Relaxed structures from a DFT study of the etch step (*Ge)2(*SiCl)GeCl + Cl2(g) → (*Ge)2GeCl2 + *SiCl2 (Cl2 breaking the Ge-Si dimer bond) on Si0.5Ge0.5(100)-(2×1), with one Cl on each dimer atom

They can include metastable forms, forms that only their symmetry keeps from distorting, and reference structures, such as a clean host or a free molecule. Many lattices were held, and may come from another functional. Learned potentials proposed many of the starting structures, and made any amorphous part.

A slab (10 Cl, 28 Ge, 16 H and 28 Si atoms), relaxed in r2SCAN+rVV10 with the first 32 atoms held:
82
Lattice="11.0667 0 0 0 11.0667 0 0 0 27.5" pbc="T T F"
H 3.596 0.844 6.008
H 9.13 0.837 6.005
H 4.705 1.918 6.013
H 10.255 1.961 6.027
H 0.814 3.578 6.035
H 6.37 3.603 6.013
H 1.926 4.693 6.019
H 7.489 4.716 6.039
H 9.122 6.337 6.039
H 3.593 6.367 6
H 4.722 7.495 6.027
H 10.248 7.492 6.04
H 0.82 9.111 6.042
H 6.348 9.117 6.04
H 1.931 10.231 6.012
H 7.464 10.232 6.009
Ge 2.767 0 6.954
Ge 8.3 0 6.954
Si 0 2.767 6.954
Ge 5.533 2.767 6.954
Ge 2.767 5.533 6.954
Si 8.3 5.533 6.954
Si 0 8.3 6.954
Si 5.533 8.3 6.954
Si 1.383 1.383 8.337
Ge 6.917 1.383 8.337
Si 4.15 4.15 8.337
Ge 9.683 4.15 8.337
Si 1.383 6.917 8.337
Si 6.917 6.917 8.337
Ge 4.15 9.683 8.337
Ge 9.683 9.683 8.337
Si 2.722 2.807 9.667
Si 0.052 5.513 9.699
Ge 5.536 5.533 9.722
Ge 2.754 8.28 9.74
Si 8.257 8.299 9.682
Si 5.545 11.049 9.713
Ge 0.002 0.044 9.76
Ge 8.33 2.744 9.785
Ge 4.111 1.386 10.992
Ge 9.662 6.897 10.989
Si 1.364 4.123 11.123
Si 6.936 4.165 11.071
Si 1.4 9.703 11.065
Si 9.716 1.401 11.222
Ge 4.159 6.918 11.218
Ge 6.903 9.663 11.16
Ge 5.533 2.776 12.381
Si 8.282 5.54 12.379
Ge 11.052 8.324 12.373
Si 2.768 11.052 12.381
Si 0.035 2.764 12.57
Ge 2.725 5.484 12.603
Si 5.537 8.305 12.638
Ge 8.337 11.061 12.62
Si 1.429 1.289 13.826
Si 6.971 6.844 13.846
Ge 6.833 1.414 13.939
Ge 9.649 4.222 13.874
Ge 1.292 6.962 13.928
Si 9.77 9.63 13.905
Si 4.102 9.765 13.852
Ge 4.216 4.099 13.958
Si 5.018 0.431 15.138
Ge 3.268 2.166 15.118
Si 6.041 5.107 15.135
Ge 8.81 7.778 15.098
Ge 2.246 8.88 15.104
Si 0.475 10.608 15.088
Ge 7.755 3.325 15.154
Si 10.546 6.032 15.159
Cl 11.037 0.066 17
Cl 5.565 5.698 17.031
Cl 11.018 5.529 17.081
Cl 8.253 8.326 17.12
Cl 5.498 10.97 17.051
Cl 2.67 2.643 17.158
Cl 8.27 2.841 17.194
Cl 2.746 8.4 17.158
Cl 5.031 2.918 19.194
Cl 6.534 3.416 20.408

A slab (10 Cl, 28 Ge, 16 H and 28 Si atoms), relaxed in r2SCAN+rVV10 with the first 32 atoms held:
82
Lattice="11.0667 0 0 0 11.0667 0 0 0 27.5" pbc="T T F"
H 3.596 0.844 6.008
H 9.13 0.837 6.005
H 4.705 1.918 6.013
H 10.255 1.961 6.027
H 0.814 3.578 6.035
H 6.37 3.603 6.013
H 1.926 4.693 6.019
H 7.489 4.716 6.039
H 9.122 6.337 6.039
H 3.593 6.367 6
H 4.722 7.495 6.027
H 10.248 7.492 6.04
H 0.82 9.111 6.042
H 6.348 9.117 6.04
H 1.931 10.231 6.012
H 7.464 10.232 6.009
Ge 2.767 0 6.954
Ge 8.3 0 6.954
Si 0 2.767 6.954
Ge 5.533 2.767 6.954
Ge 2.767 5.533 6.954
Si 8.3 5.533 6.954
Si 0 8.3 6.954
Si 5.533 8.3 6.954
Si 1.383 1.383 8.337
Ge 6.917 1.383 8.337
Si 4.15 4.15 8.337
Ge 9.683 4.15 8.337
Si 1.383 6.917 8.337
Si 6.917 6.917 8.337
Ge 4.15 9.683 8.337
Ge 9.683 9.683 8.337
Si 2.722 2.806 9.667
Si 0.05 5.514 9.699
Ge 5.537 5.533 9.723
Ge 2.754 8.281 9.742
Si 8.255 8.3 9.682
Si 5.545 11.048 9.713
Ge 0.003 0.045 9.761
Ge 8.332 2.743 9.787
Ge 4.11 1.383 10.99
Ge 9.659 6.897 10.989
Si 1.362 4.122 11.12
Si 6.938 4.165 11.072
Si 1.4 9.704 11.067
Si 9.715 1.399 11.224
Ge 4.163 6.92 11.219
Ge 6.902 9.664 11.161
Ge 5.536 2.771 12.376
Si 8.28 5.541 12.385
Ge 11.049 8.324 12.371
Si 2.768 11.055 12.385
Si 0.035 2.763 12.57
Ge 2.724 5.485 12.595
Si 5.538 8.306 12.644
Ge 8.336 11.058 12.625
Si 1.43 1.294 13.832
Ge 6.831 1.414 13.943
Ge 4.213 4.094 13.943
Ge 9.65 4.221 13.875
Si 6.969 6.844 13.859
Ge 1.292 6.963 13.919
Si 9.769 9.624 13.91
Si 4.103 9.768 13.856
Si 5.011 0.44 15.143
Ge 3.266 2.177 15.128
Si 6.027 5.1 15.132
Ge 8.818 7.767 15.108
Ge 2.244 8.878 15.102
Si 0.475 10.608 15.087
Ge 7.75 3.33 15.153
Si 10.562 6.022 15.163
Cl 11.038 0.074 16.998
Cl 5.516 5.656 17.03
Cl 0.017 5.507 17.066
Cl 8.25 8.355 17.13
Cl 5.494 10.991 17.061
Cl 2.72 2.673 17.167
Cl 8.252 2.866 17.203
Cl 2.742 8.396 17.156
Cl 8.337 6.099 19.317
Cl 8.427 4.567 20.593

A slab (10 Cl, 28 Ge, 16 H and 28 Si atoms), relaxed in r2SCAN+rVV10 with the first 32 atoms held:
82
Lattice="11.0667 0 0 0 11.0667 0 0 0 27.5" pbc="T T F"
H 3.596 0.844 6.008
H 9.13 0.837 6.005
H 4.705 1.918 6.013
H 10.255 1.961 6.027
H 0.814 3.578 6.035
H 6.37 3.603 6.013
H 1.926 4.693 6.019
H 7.489 4.716 6.039
H 9.122 6.337 6.039
H 3.593 6.367 6
H 4.722 7.495 6.027
H 10.248 7.492 6.04
H 0.82 9.111 6.042
H 6.348 9.117 6.04
H 1.931 10.231 6.012
H 7.464 10.232 6.009
Ge 2.767 0 6.954
Ge 8.3 0 6.954
Si 0 2.767 6.954
Ge 5.533 2.767 6.954
Ge 2.767 5.533 6.954
Si 8.3 5.533 6.954
Si 0 8.3 6.954
Si 5.533 8.3 6.954
Si 1.383 1.383 8.337
Ge 6.917 1.383 8.337
Si 4.15 4.15 8.337
Ge 9.683 4.15 8.337
Si 1.383 6.917 8.337
Si 6.917 6.917 8.337
Ge 4.15 9.683 8.337
Ge 9.683 9.683 8.337
Si 2.722 2.807 9.667
Si 0.05 5.514 9.699
Ge 5.537 5.532 9.721
Ge 2.754 8.281 9.741
Si 8.255 8.301 9.682
Si 5.545 11.049 9.713
Ge 0.002 0.045 9.759
Ge 8.331 2.744 9.786
Ge 4.109 1.384 10.991
Ge 9.66 6.899 10.989
Si 1.362 4.122 11.122
Si 6.937 4.165 11.071
Si 1.399 9.703 11.065
Si 9.716 1.4 11.223
Ge 4.16 6.918 11.217
Ge 6.902 9.665 11.161
Ge 5.534 2.774 12.378
Si 8.28 5.542 12.381
Ge 11.048 8.326 12.374
Si 2.765 11.054 12.382
Si 0.035 2.764 12.571
Ge 2.724 5.485 12.598
Si 5.535 8.306 12.638
Ge 8.336 11.063 12.622
Si 1.433 1.293 13.831
Si 6.97 6.85 13.85
Si 4.1 9.767 13.85
Ge 6.832 1.418 13.94
Ge 4.217 4.099 13.949
Ge 9.651 4.225 13.873
Ge 1.294 6.965 13.925
Si 9.769 9.632 13.909
Si 5.02 0.428 15.139
Ge 3.274 2.172 15.123
Ge 7.752 3.333 15.15
Si 6.036 5.109 15.131
Ge 8.812 7.779 15.103
Ge 2.245 8.881 15.106
Si 0.476 10.612 15.09
Si 10.549 6.034 15.159
Cl 11.034 0.081 16.998
Cl 5.547 5.674 17.032
Cl 5.519 10.923 17.033
Cl 11.01 5.531 17.084
Cl 8.265 8.307 17.132
Cl 2.662 2.687 17.152
Cl 8.246 2.862 17.199
Cl 2.74 8.389 17.158
Cl 4.998 2.742 19.181
Cl 6.527 2.747 20.468

A slab (10 Cl, 28 Ge, 16 H and 28 Si atoms), relaxed in r2SCAN+rVV10 with the first 32 atoms held:
82
Lattice="11.0667 0 0 0 11.0667 0 0 0 27.5" pbc="T T F"
H 3.596 0.844 6.008
H 9.13 0.837 6.005
H 4.705 1.918 6.013
H 10.255 1.961 6.027
H 0.814 3.578 6.035
H 6.37 3.603 6.013
H 1.926 4.693 6.019
H 7.489 4.716 6.039
H 9.122 6.337 6.039
H 3.593 6.367 6
H 4.722 7.495 6.027
H 10.248 7.492 6.04
H 0.82 9.111 6.042
H 6.348 9.117 6.04
H 1.931 10.231 6.012
H 7.464 10.232 6.009
Ge 2.767 0 6.954
Ge 8.3 0 6.954
Si 0 2.767 6.954
Ge 5.533 2.767 6.954
Ge 2.767 5.533 6.954
Si 8.3 5.533 6.954
Si 0 8.3 6.954
Si 5.533 8.3 6.954
Si 1.383 1.383 8.337
Ge 6.917 1.383 8.337
Si 4.15 4.15 8.337
Ge 9.683 4.15 8.337
Si 1.383 6.917 8.337
Si 6.917 6.917 8.337
Ge 4.15 9.683 8.337
Ge 9.683 9.683 8.337
Si 2.723 2.806 9.666
Si 0.052 5.513 9.699
Ge 5.537 5.533 9.722
Ge 2.754 8.28 9.74
Si 8.256 8.299 9.682
Si 5.546 11.049 9.714
Ge 0.002 0.045 9.759
Ge 8.331 2.744 9.786
Ge 4.11 1.384 10.991
Ge 9.66 6.895 10.988
Si 1.366 4.122 11.123
Si 6.936 4.165 11.071
Si 1.4 9.703 11.064
Si 9.716 1.401 11.223
Ge 4.161 6.919 11.218
Ge 6.904 9.664 11.161
Ge 5.533 2.775 12.379
Si 8.281 5.54 12.381
Ge 11.051 8.323 12.37
Si 2.767 11.051 12.381
Si 0.037 2.763 12.57
Ge 2.728 5.485 12.6
Si 5.537 8.305 12.639
Ge 8.338 11.061 12.621
Si 1.431 1.29 13.829
Ge 6.832 1.415 13.938
Ge 9.653 4.224 13.873
Si 6.972 6.846 13.851
Ge 1.294 6.963 13.923
Si 9.772 9.629 13.905
Si 4.101 9.764 13.851
Ge 4.22 4.101 13.955
Si 5.018 0.429 15.139
Ge 3.272 2.17 15.118
Ge 7.757 3.325 15.15
Si 6.044 5.106 15.138
Ge 8.814 7.778 15.1
Ge 2.246 8.877 15.105
Si 0.477 10.607 15.09
Si 10.551 6.033 15.159
Cl 11.036 0.066 17.001
Cl 5.567 5.679 17.039
Cl 5.502 10.947 17.044
Cl 11.02 5.538 17.084
Cl 8.271 8.317 17.128
Cl 2.658 2.661 17.151
Cl 8.264 2.834 17.191
Cl 2.745 8.381 17.155
Cl 4.98 2.835 19.177
Cl 6.496 3.133 20.444

A slab (10 Cl, 28 Ge, 16 H and 28 Si atoms), relaxed in r2SCAN+rVV10 with the first 32 atoms held:
82
Lattice="11.0667 0 0 0 11.0667 0 0 0 27.5" pbc="T T F"
H 3.596 0.844 6.008
H 9.13 0.837 6.005
H 4.705 1.918 6.013
H 10.255 1.961 6.027
H 0.814 3.578 6.035
H 6.37 3.603 6.013
H 1.926 4.693 6.019
H 7.489 4.716 6.039
H 9.122 6.337 6.039
H 3.593 6.367 6
H 4.722 7.495 6.027
H 10.248 7.492 6.04
H 0.82 9.111 6.042
H 6.348 9.117 6.04
H 1.931 10.231 6.012
H 7.464 10.232 6.009
Ge 2.767 0 6.954
Ge 8.3 0 6.954
Si 0 2.767 6.954
Ge 5.533 2.767 6.954
Ge 2.767 5.533 6.954
Si 8.3 5.533 6.954
Si 0 8.3 6.954
Si 5.533 8.3 6.954
Si 1.383 1.383 8.337
Ge 6.917 1.383 8.337
Si 4.15 4.15 8.337
Ge 9.683 4.15 8.337
Si 1.383 6.917 8.337
Si 6.917 6.917 8.337
Ge 4.15 9.683 8.337
Ge 9.683 9.683 8.337
Si 2.722 2.807 9.666
Si 0.051 5.513 9.699
Ge 5.536 5.533 9.721
Ge 2.754 8.28 9.74
Si 8.256 8.3 9.682
Si 5.545 11.049 9.713
Ge 0.001 0.045 9.76
Ge 8.33 2.745 9.785
Ge 4.109 1.384 10.99
Ge 9.66 6.897 10.989
Si 1.363 4.122 11.122
Si 6.935 4.165 11.071
Si 1.399 9.703 11.065
Si 9.715 1.401 11.223
Ge 4.158 6.918 11.218
Ge 6.903 9.665 11.161
Ge 5.532 2.774 12.378
Si 8.28 5.541 12.38
Ge 11.049 8.325 12.373
Si 2.765 11.053 12.381
Si 0.035 2.764 12.571
Ge 2.723 5.484 12.6
Si 5.535 8.306 12.637
Ge 8.336 11.063 12.622
Si 1.432 1.292 13.83
Si 6.97 6.848 13.848
Si 4.1 9.766 13.849
Ge 6.831 1.417 13.94
Ge 9.651 4.226 13.874
Ge 1.292 6.964 13.926
Si 9.77 9.631 13.907
Ge 4.216 4.099 13.953
Si 5.019 0.427 15.139
Ge 3.273 2.17 15.123
Si 6.038 5.109 15.133
Ge 8.81 7.78 15.101
Ge 2.245 8.879 15.104
Si 0.476 10.609 15.089
Ge 7.754 3.33 15.15
Si 10.548 6.035 15.161
Cl 11.04 0.07 17.001
Cl 5.55 5.691 17.029
Cl 5.51 10.93 17.038
Cl 11.019 5.539 17.085
Cl 8.26 8.322 17.126
Cl 2.661 2.668 17.156
Cl 8.265 2.85 17.193
Cl 2.738 8.391 17.157
Cl 5.011 2.805 19.144
Cl 6.535 2.961 20.426

A slab (10 Cl, 28 Ge, 16 H and 28 Si atoms), relaxed in r2SCAN+rVV10 with the first 32 atoms held:
82
Lattice="11.0667 0 0 0 11.0667 0 0 0 27.5" pbc="T T F"
H 3.596 0.844 6.008
H 9.13 0.837 6.005
H 4.705 1.918 6.013
H 10.255 1.961 6.027
H 0.814 3.578 6.035
H 6.37 3.603 6.013
H 1.926 4.693 6.019
H 7.489 4.716 6.039
H 9.122 6.337 6.039
H 3.593 6.367 6
H 4.722 7.495 6.027
H 10.248 7.492 6.04
H 0.82 9.111 6.042
H 6.348 9.117 6.04
H 1.931 10.231 6.012
H 7.464 10.232 6.009
Ge 2.767 0 6.954
Ge 8.3 0 6.954
Si 0 2.767 6.954
Ge 5.533 2.767 6.954
Ge 2.767 5.533 6.954
Si 8.3 5.533 6.954
Si 0 8.3 6.954
Si 5.533 8.3 6.954
Si 1.383 1.383 8.337
Ge 6.917 1.383 8.337
Si 4.15 4.15 8.337
Ge 9.683 4.15 8.337
Si 1.383 6.917 8.337
Si 6.917 6.917 8.337
Ge 4.15 9.683 8.337
Ge 9.683 9.683 8.337
Si 2.749 2.792 9.647
Si 0.019 5.531 9.685
Ge 5.546 5.539 9.724
Ge 2.756 8.284 9.735
Si 8.257 8.293 9.71
Si 5.552 11.039 9.732
Ge -0.001 0.045 9.756
Ge 8.323 2.741 9.782
Ge 4.129 1.389 11.015
Si 1.364 4.13 11.017
Si 6.948 4.17 11.079
Ge 9.642 6.881 11.052
Si 1.4 9.705 11.055
Si 9.696 1.391 11.215
Ge 4.188 6.948 11.21
Ge 6.905 9.655 11.211
Ge 5.501 2.859 12.405
Ge 11.017 8.384 12.381
Si 2.801 11.014 12.377
Si 0.114 2.733 12.451
Si 8.308 5.45 12.468
Ge 2.644 5.544 12.467
Ge 8.296 0.051 12.681
Si 5.583 8.247 12.717
Si 1.406 1.241 13.754
Ge 9.894 4.188 13.839
Ge 4.008 4.142 13.851
Ge 1.32 7.033 13.868
Si 4.157 9.782 13.893
Ge 6.784 1.553 13.997
Si 6.984 6.692 13.972
Si 9.712 9.639 13.958
Ge 3.144 2.198 15.07
Ge 8.842 7.721 15.147
Ge 2.253 8.929 15.094
Si 0.47 10.599 15.069
Si 4.961 0.527 15.177
Si 10.675 6.054 15.164
Ge 8.365 2.974 15.306
Si 5.44 5.368 15.285
Cl 4.702 6.902 16.401
Cl 5.519 3.823 16.696
Cl 8.339 4.76 16.668
Cl 8.744 1.5 16.817
Cl 2.375 2.703 17.034
Cl 0.402 5.676 17.008
Cl 5.359 0.007 17.113
Cl 0.292 11.014 17.055
Cl 8.338 8.297 17.178
Cl 2.443 8.667 17.247

A slab (10 Cl, 28 Ge, 16 H and 28 Si atoms), relaxed in r2SCAN+rVV10 with the first 32 atoms held:
82
Lattice="11.0667 0 0 0 11.0667 0 0 0 27.5" pbc="T T F"
H 3.596 0.844 6.008
H 9.13 0.837 6.006
H 4.704 1.918 6.013
H 10.255 1.961 6.027
H 0.814 3.578 6.035
H 6.37 3.603 6.013
H 1.926 4.693 6.019
H 7.489 4.716 6.039
H 9.122 6.337 6.039
H 3.593 6.368 6
H 4.722 7.494 6.027
H 10.248 7.492 6.04
H 0.82 9.111 6.042
H 6.348 9.117 6.04
H 1.931 10.231 6.012
H 7.464 10.232 6.009
Ge 2.767 0 6.954
Ge 8.3 0 6.954
Si 0 2.767 6.954
Ge 5.533 2.767 6.954
Ge 2.767 5.533 6.954
Si 8.3 5.533 6.954
Si 0 8.3 6.954
Si 5.533 8.3 6.954
Si 1.383 1.383 8.337
Ge 6.917 1.383 8.337
Si 4.15 4.15 8.337
Ge 9.683 4.15 8.337
Si 1.383 6.917 8.337
Si 6.917 6.917 8.337
Ge 4.15 9.683 8.337
Ge 9.683 9.683 8.337
Si 5.525 0.007 9.703
Si 2.746 2.799 9.695
Si 0.051 5.503 9.695
Ge 5.526 5.531 9.725
Ge 2.745 8.289 9.737
Si 8.265 8.284 9.675
Ge 0.002 0.047 9.764
Ge 8.336 2.744 9.779
Ge 9.66 6.87 10.998
Ge 4.15 1.4 11.073
Si 1.357 4.118 11.124
Si 6.933 4.151 11.062
Si 1.406 9.714 11.076
Ge 6.882 9.669 11.086
Si 9.726 1.423 11.223
Ge 4.136 6.92 11.212
Si 2.733 0.022 12.424
Si 8.219 5.543 12.381
Ge 0.014 8.28 12.36
Ge 5.658 2.762 12.491
Ge 8.329 11.022 12.529
Si 0.022 2.797 12.605
Ge 2.718 5.47 12.61
Si 5.494 8.374 12.567
Si 6.935 6.953 13.743
Si 9.76 9.62 13.803
Si 1.394 1.317 13.915
Ge 9.617 4.316 13.9
Si 4.084 9.791 13.855
Ge 6.972 1.311 14.036
Ge 4.23 4.075 13.953
Ge 1.307 6.963 13.977
Ge 8.749 7.849 15.045
Si 5.608 5.629 15.123
Ge 2.207 8.936 15.117
Si 0.403 10.564 15.06
Si 5.041 0.407 15.177
Ge 3.301 2.163 15.168
Si 10.497 6.132 15.195
Ge 8.611 2.63 15.441
Cl 10.768 2.492 16.1
Cl 4.381 6.779 16.267
Cl 6.872 4.801 16.52
Cl 8.012 8.356 17.02
Cl 10.777 10.587 16.992
Cl 5.351 10.838 17.088
Cl 2.882 2.678 17.233
Cl 10.869 5.764 17.169
Cl 2.427 8.801 17.283
Cl 7.937 2.08 17.443
